Relaxed structures: P63mc CdS(10-10) on P-4m2 HgCdTe2(001) [zincblende (100)]

3 cells of CdS(10-10) on 4 of HgCdTe2(001), with [0001] along [110]; the film is strained by +4.7% and −3.6% in the plane and −1.1% along its normal. The learned potential PET-MAD placed the film on the substrate, for up to three pairs of terminations. DFT then relaxed up to 6 Å on each side of the interface, with the rest of the substrate held and the rest of the film rigid, and the same atoms of each slab alone.

The interface (52 Cd, 16 Hg, 36 S and 32 Te atoms), relaxed in r2SCAN+rVV10:
136
Lattice="4.6089 4.6089 0 -9.2178 9.2178 0 0 0 60.48" pbc="T T F"
Hg 0.001 0.001 7.776
Hg -4.608 4.61 7.776
Te -0.002 2.632 7.894
Te 0.002 6.585 7.883
Te -4.611 7.241 7.894
Te -4.607 11.194 7.883
Cd -2.3 6.905 9.585
Cd 2.303 6.905 9.587
Cd -6.909 11.514 9.585
Cd -2.306 11.514 9.587
Te -2.317 4.601 11.219
Te 2.315 4.601 11.219
Te -6.926 9.21 11.219
Te -2.294 9.21 11.219
Hg 0 0 12.866
Hg -4.609 4.609 12.866
Hg 0 4.609 12.866
Hg -4.609 9.218 12.866
Te 0 2.304 14.512
Te -4.609 6.913 14.512
Te 0 6.913 14.512
Te -4.609 11.522 14.512
Cd -2.305 2.304 16.144
Cd 2.304 2.304 16.144
Cd -6.913 6.913 16.144
Cd -2.304 6.913 16.144
Te -2.304 4.609 17.776
Te 2.304 4.609 17.776
Te -6.913 9.218 17.776
Te -2.304 9.218 17.776
Hg 0 0 19.421
Hg -4.609 4.609 19.421
Hg 0 4.609 19.421
Hg -4.609 9.218 19.421
Te 0 2.304 21.067
Te -4.609 6.913 21.067
Te 0 6.913 21.067
Te -4.609 11.522 21.067
Cd -2.305 2.304 22.699
Cd 2.304 2.304 22.699
Cd -6.913 6.913 22.699
Cd -2.304 6.913 22.699
Te -2.304 4.609 24.331
Te 2.304 4.609 24.331
Te -6.913 9.218 24.331
Te -2.304 9.218 24.331
Hg 0 0 25.977
Hg -4.609 4.609 25.977
Hg 0 4.609 25.977
Hg -4.609 9.218 25.977
Te 0.041 2.325 27.599
Te -4.553 6.93 27.628
Te -0.108 6.886 27.625
Te -4.65 11.506 27.596
Cd 2.279 6.88 29.094
Cd -6.924 7.008 29.149
Cd -6.907 11.486 29.321
Cd -2.342 6.908 29.409
Te 2.614 4.678 30.826
Te -7.22 9.182 30.935
Te -1.934 9.363 30.866
Te -2.666 4.411 30.963
Hg -0.008 4.666 31.404
Hg -4.591 9.137 31.457
Cd 1.28 7.697 33.647
S 2.372 2.566 33.693
Cd 4.065 4.368 33.803
S -0.443 5.873 33.809
Cd -2.035 10.423 33.872
S -3.891 8.746 34.016
S -1.31 1.993 34.74
S -7.6 8.005 34.742
S -4.441 5.035 34.813
Cd 0.55 3.773 34.902
Cd -2.566 6.764 34.857
Cd -5.91 9.91 35.015
Cd 2.742 6.071 37.193
Cd -3.427 12.183 37.223
S 0.955 4.264 37.341
S -2.14 7.306 37.307
Cd -0.353 9.104 37.254
S -5.218 10.393 37.382
S 0.152 0.399 38.356
Cd 1.95 2.188 38.4
S -2.921 3.471 38.356
Cd -1.122 5.26 38.4
S -5.994 6.544 38.356
Cd -4.195 8.333 38.4
S 2.458 2.702 40.832
Cd 4.254 4.494 40.788
S -0.614 5.775 40.832
Cd 1.182 7.567 40.788
S -3.687 8.847 40.832
Cd -1.891 10.639 40.788
S -1.385 1.935 41.91
S -4.457 5.008 41.91
S -7.53 8.08 41.91
Cd 0.414 3.724 41.954
Cd -2.658 6.797 41.954
Cd -5.731 9.869 41.954
Cd 2.718 6.03 44.343
Cd -0.354 9.103 44.343
Cd -3.427 12.176 44.343
S 0.922 4.238 44.387
S -2.151 7.311 44.387
S -5.223 10.383 44.387
S 0.152 0.399 45.465
Cd 1.95 2.188 45.509
S -2.921 3.471 45.465
Cd -1.122 5.26 45.509
S -5.994 6.544 45.465
Cd -4.195 8.333 45.509
S 2.458 2.702 47.941
Cd 4.254 4.494 47.897
S -0.614 5.775 47.941
Cd 1.182 7.567 47.897
S -3.687 8.847 47.941
Cd -1.891 10.639 47.897
S -1.41 1.904 49.035
Cd 0.383 3.699 48.99
S -4.482 4.976 49.035
Cd -2.69 6.771 48.99
S -7.555 8.049 49.035
Cd -5.763 9.844 48.99
S 0.897 4.21 51.437
S -2.176 7.282 51.437
S -5.249 10.355 51.437
Cd 2.722 6.038 51.536
Cd -0.351 9.111 51.536
Cd -3.424 12.184 51.536
Cd 1.667 1.906 52.03
Cd -1.405 4.978 52.03
Cd -4.478 8.051 52.03
S 0.026 0.269 52.7
S -3.047 3.341 52.7
S -6.12 6.414 52.7

The strained slab of P63mc CdS(10-10) alone (36 Cd and 36 S atoms), relaxed in r2SCAN+rVV10:
72
Lattice="4.6089 4.6089 0 -9.2178 9.2178 0 0 0 33.6" pbc="T T F"
S 2.329 2.575 7.247
S -0.743 5.649 7.25
S -3.818 8.722 7.248
Cd 3.971 4.214 7.922
Cd 0.898 7.286 7.923
Cd -2.175 10.359 7.923
Cd 0.415 3.734 8.412
Cd -2.659 6.808 8.412
Cd -5.732 9.88 8.412
S -1.41 1.905 8.512
S -4.484 4.979 8.512
S -7.557 8.051 8.512
S 0.893 4.206 10.918
S -2.18 7.279 10.918
S -5.253 10.351 10.917
Cd 2.682 6.003 10.959
Cd -0.39 9.076 10.959
Cd -3.463 12.148 10.959
S 0.149 0.398 12.009
S -2.923 3.47 12.009
S -5.996 6.543 12.009
Cd 1.948 2.187 12.053
Cd -1.125 5.26 12.053
Cd -4.197 8.332 12.053
Cd 4.252 4.493 14.441
Cd 1.179 7.566 14.441
Cd -1.893 10.639 14.441
S 2.456 2.701 14.485
S -0.617 5.774 14.485
S -3.69 8.846 14.485
S -1.387 1.934 15.563
Cd 0.412 3.723 15.607
S -4.46 5.007 15.563
Cd -2.661 6.796 15.607
S -7.532 8.079 15.563
Cd -5.734 9.868 15.607
S 0.919 4.237 18.04
Cd 2.716 6.03 17.995
S -2.153 7.31 18.04
Cd -0.357 9.102 17.995
S -5.226 10.383 18.04
Cd -3.43 12.175 17.995
S 0.149 0.398 19.118
S -2.923 3.47 19.118
S -5.996 6.543 19.118
Cd 1.948 2.187 19.162
Cd -1.125 5.26 19.162
Cd -4.197 8.332 19.162
Cd 4.252 4.493 21.55
Cd 1.179 7.566 21.55
Cd -1.893 10.639 21.55
S 2.456 2.701 21.594
S -0.617 5.774 21.594
S -3.69 8.846 21.594
Cd 0.38 3.698 22.642
Cd -2.693 6.771 22.642
Cd -5.765 9.843 22.642
S -1.412 1.903 22.688
S -4.485 4.976 22.688
S -7.558 8.048 22.688
S 0.894 4.209 25.089
S -2.179 7.282 25.089
S -5.251 10.354 25.089
Cd 2.719 6.038 25.189
Cd -0.353 9.11 25.189
Cd -3.426 12.183 25.189
Cd 1.665 1.905 25.683
Cd -1.408 4.977 25.683
Cd -4.48 8.05 25.683
S 0.023 0.268 26.353
S -3.049 3.34 26.353
S -6.122 6.413 26.353
